Relaxed structures: P4/nmm LaOF(100) on Fm-3m ZrO2(110)

3 cells of LaOF(100) on 4 of ZrO2(110), with [011] along [1-10]; the film is strained by +2.2% and +1.2% in the plane and −1.4% along its normal. The learned potential PET-MAD placed the film on the substrate, for up to three pairs of terminations. DFT then relaxed up to 6 Å on each side of the interface, with the rest of the substrate held and the rest of the film rigid, and the same atoms of each slab alone.

The interface (27 F, 27 La, 115 O and 44 Zr atoms), relaxed in r2SCAN+rVV10:
213
Lattice="7.1852 0 0 0 10.1614 0 0 0 50.4" pbc="T T F"
O 1.797 1.227 7.078
O 5.389 1.227 7.078
O 1.796 3.863 7.077
O 5.388 3.863 7.077
O 1.797 6.308 7.078
O 5.389 6.308 7.078
O 1.796 8.944 7.077
O 5.388 8.944 7.077
Zr 0.001 5.079 7.341
Zr 3.593 5.079 7.341
Zr 0.001 10.16 7.341
Zr 3.593 10.16 7.341
Zr 1.798 2.539 8.732
Zr 5.391 2.539 8.732
Zr 1.798 7.62 8.732
Zr 5.391 7.62 8.732
O 0.001 1.272 8.915
O 3.593 1.272 8.915
O 0.002 3.796 8.914
O 3.594 3.796 8.914
O 0.001 6.353 8.915
O 3.593 6.353 8.915
O 0.002 8.877 8.914
O 3.594 8.877 8.914
O 1.797 1.271 10.708
O 5.39 1.271 10.708
O 1.797 3.819 10.708
O 5.389 3.819 10.708
O 1.797 6.352 10.708
O 5.39 6.352 10.708
O 1.797 8.9 10.708
O 5.389 8.9 10.708
Zr 0 0 10.781
Zr 3.592 0 10.781
Zr 0 5.081 10.781
Zr 3.592 5.081 10.781
O 0 1.27 12.497
O 3.593 1.27 12.497
Zr 1.796 2.54 12.497
Zr 5.389 2.54 12.497
O 0 3.811 12.497
O 3.593 3.811 12.497
O 0 6.351 12.497
O 3.593 6.351 12.497
Zr 1.796 7.621 12.497
Zr 5.389 7.621 12.497
O 0 8.891 12.497
O 3.593 8.891 12.497
Zr 0 0 14.293
Zr 3.593 0 14.293
O 1.796 1.27 14.293
O 5.389 1.27 14.293
O 1.796 3.811 14.293
O 5.389 3.811 14.293
Zr 0 5.081 14.293
Zr 3.593 5.081 14.293
O 1.796 6.351 14.293
O 5.389 6.351 14.293
O 1.796 8.891 14.293
O 5.389 8.891 14.293
O 0 1.27 16.089
O 3.593 1.27 16.089
Zr 1.796 2.54 16.089
Zr 5.389 2.54 16.089
O 0 3.811 16.089
O 3.593 3.811 16.089
O 0 6.351 16.089
O 3.593 6.351 16.089
Zr 1.796 7.621 16.089
Zr 5.389 7.621 16.089
O 0 8.891 16.089
O 3.593 8.891 16.089
Zr 0 0 17.886
Zr 3.593 0 17.886
O 1.796 1.27 17.886
O 5.389 1.27 17.886
O 1.796 3.811 17.886
O 5.389 3.811 17.886
Zr 0 5.081 17.886
Zr 3.593 5.081 17.886
O 1.796 6.351 17.886
O 5.389 6.351 17.886
O 1.796 8.891 17.886
O 5.389 8.891 17.886
O 0 1.27 19.682
O 3.593 1.27 19.682
Zr 1.796 2.54 19.682
Zr 5.389 2.54 19.682
O 0 3.811 19.682
O 3.593 3.811 19.682
O 0 6.351 19.682
O 3.593 6.351 19.682
Zr 1.796 7.621 19.682
Zr 5.389 7.621 19.682
O 0 8.891 19.682
O 3.593 8.891 19.682
O 1.838 1.057 21.422
Zr 0.002 5.074 21.449
Zr 3.574 5.065 21.403
O 1.806 6.155 21.444
Zr 0.03 10.136 21.443
Zr 3.584 10.11 21.432
O 5.367 1.089 21.506
O 1.74 3.613 21.509
O 5.445 3.627 21.481
O 5.356 6.161 21.488
O 1.748 8.681 21.534
O 5.427 8.703 21.49
O 0.076 1.382 23.183
O 3.596 3.953 23.189
O 3.607 9.065 23.243
Zr 5.448 2.52 23.285
O 3.534 6.503 23.316
O 7.183 6.503 23.258
O 3.591 1.478 23.353
O 7.18 3.925 23.36
Zr 5.323 7.708 23.426
O 7.146 8.977 23.356
Zr 1.802 2.627 23.46
Zr 1.786 7.635 23.466
Zr 3.607 5.07 24.855
Zr 0.155 10.133 24.95
Zr 3.602 0.195 24.977
O 5.58 1.14 24.995
Zr 7.041 5.16 24.964
O 5.358 6.27 25.032
O 1.702 1.225 25.105
O 5.261 3.665 25.087
O 1.966 3.752 25.216
O 1.721 6.194 25.189
O 5.145 8.805 25.225
O 1.943 8.868 25.154
O 3.847 0.515 27.043
La 6.092 2.277 27.028
O 6.762 4.633 27.01
F 4.015 5.309 27.09
F 7.064 10.075 27.068
La 3.943 8.256 27.358
La 1.706 5.003 27.693
O 2.041 7.262 27.818
F 1.154 2.595 28.118
O 5.249 2.554 29.123
La 3.008 1.388 29.241
F 5.409 7.53 29.164
La 5.5 4.952 29.393
La 0.784 8.269 29.391
O 3.038 9.237 29.364
O 0.445 5.803 29.525
F 3.026 4.178 29.583
F 0.678 0.545 29.793
O 4.127 0.812 31.318
La 6.32 1.736 31.318
F 4.193 5.931 31.335
F 1.695 2.512 31.419
O 6.458 4.11 31.355
La 1.546 5.093 31.443
O 1.762 7.538 31.385
La 3.969 8.543 31.393
F 6.429 9.147 31.419
F 0.507 0.782 33.376
La 3.062 1.503 33.374
O 5.276 2.493 33.375
F 2.902 4.169 33.376
La 5.457 4.89 33.374
O 0.486 5.88 33.375
F 5.297 7.556 33.376
La 0.667 8.277 33.374
O 2.881 9.267 33.375
O 4.113 0.776 35.378
La 6.324 1.762 35.377
F 1.695 2.481 35.375
O 6.508 4.163 35.378
La 1.534 5.149 35.377
F 4.09 5.868 35.375
O 1.718 7.55 35.378
La 3.929 8.536 35.377
F 6.485 9.255 35.375
F 0.507 0.782 37.379
La 3.062 1.503 37.377
O 5.276 2.493 37.378
F 2.902 4.169 37.379
La 5.457 4.89 37.377
O 0.486 5.88 37.378
F 5.297 7.556 37.379
La 0.667 8.277 37.377
O 2.881 9.267 37.378
La 6.327 1.743 39.341
La 1.537 5.13 39.341
La 3.932 8.517 39.341
O 4.12 0.766 39.384
F 1.709 2.47 39.387
O 6.515 4.153 39.384
F 4.104 5.857 39.387
O 1.725 7.54 39.384
F 6.499 9.244 39.387
F 0.526 0.771 41.383
O 5.324 2.455 41.403
F 2.921 4.158 41.383
O 0.534 5.842 41.403
F 5.316 7.545 41.383
O 2.929 9.229 41.403
La 3.105 1.482 41.48
La 5.5 4.869 41.48
La 0.71 8.257 41.48
O 4.275 0.652 43.336
La 6.381 1.711 43.267
F 1.732 2.457 43.308
O 6.67 4.039 43.336
La 1.591 5.098 43.267
F 4.127 5.844 43.308
O 1.88 7.426 43.336
La 3.986 8.485 43.267
F 6.522 9.231 43.308

The strained slab of P4/nmm LaOF(100) alone (27 F, 27 La and 27 O atoms), relaxed in r2SCAN+rVV10:
81
Lattice="7.1852 0 0 0 10.1614 0 0 0 30.24" pbc="T T F"
O 4.279 0.648 7.165
F 1.714 2.462 7.21
O 6.674 4.035 7.165
F 4.109 5.849 7.21
O 1.885 7.423 7.165
F 6.505 9.236 7.21
La 6.385 1.7 7.274
La 1.595 5.087 7.273
La 3.99 8.475 7.274
La 3.107 1.477 9.023
La 5.502 4.864 9.022
La 0.712 8.252 9.022
F 0.526 0.762 9.132
O 5.316 2.455 9.106
F 2.921 4.149 9.132
O 0.526 5.842 9.106
F 5.316 7.536 9.131
O 2.921 9.23 9.106
O 4.139 0.747 11.116
F 1.723 2.455 11.116
O 6.535 4.134 11.116
F 4.118 5.842 11.116
O 1.744 7.521 11.116
F 6.513 9.229 11.116
La 6.346 1.726 11.153
La 1.556 5.113 11.153
La 3.951 8.5 11.153
F 0.515 0.772 13.119
La 3.07 1.493 13.117
O 5.284 2.483 13.118
F 2.91 4.159 13.119
La 5.465 4.88 13.117
O 0.494 5.87 13.118
F 5.305 7.546 13.119
La 0.675 8.267 13.117
O 2.889 9.257 13.118
O 4.121 0.766 15.121
La 6.332 1.752 15.12
F 1.703 2.471 15.119
O 6.516 4.153 15.121
La 1.542 5.139 15.12
F 4.098 5.858 15.119
O 1.726 7.54 15.121
La 3.937 8.526 15.12
F 6.493 9.245 15.119
F 0.515 0.772 17.122
La 3.07 1.493 17.12
O 5.284 2.483 17.121
F 2.91 4.159 17.122
La 5.465 4.88 17.12
O 0.494 5.87 17.121
F 5.305 7.546 17.122
La 0.675 8.267 17.12
O 2.889 9.257 17.121
O 4.128 0.756 19.127
La 6.335 1.733 19.084
F 1.717 2.46 19.13
O 6.523 4.143 19.127
La 1.545 5.12 19.084
F 4.112 5.847 19.13
O 1.733 7.53 19.127
La 3.94 8.507 19.084
F 6.507 9.234 19.13
F 0.534 0.761 21.126
O 5.332 2.445 21.146
F 2.929 4.148 21.126
O 0.542 5.832 21.146
F 5.324 7.536 21.126
O 2.937 9.219 21.146
La 3.113 1.472 21.224
La 5.508 4.859 21.224
La 0.718 8.247 21.224
La 6.389 1.701 23.01
La 1.599 5.088 23.01
La 3.994 8.476 23.01
O 4.283 0.642 23.079
F 1.74 2.447 23.052
O 6.678 4.029 23.079
F 4.135 5.834 23.052
O 1.888 7.417 23.079
F 6.53 9.221 23.052
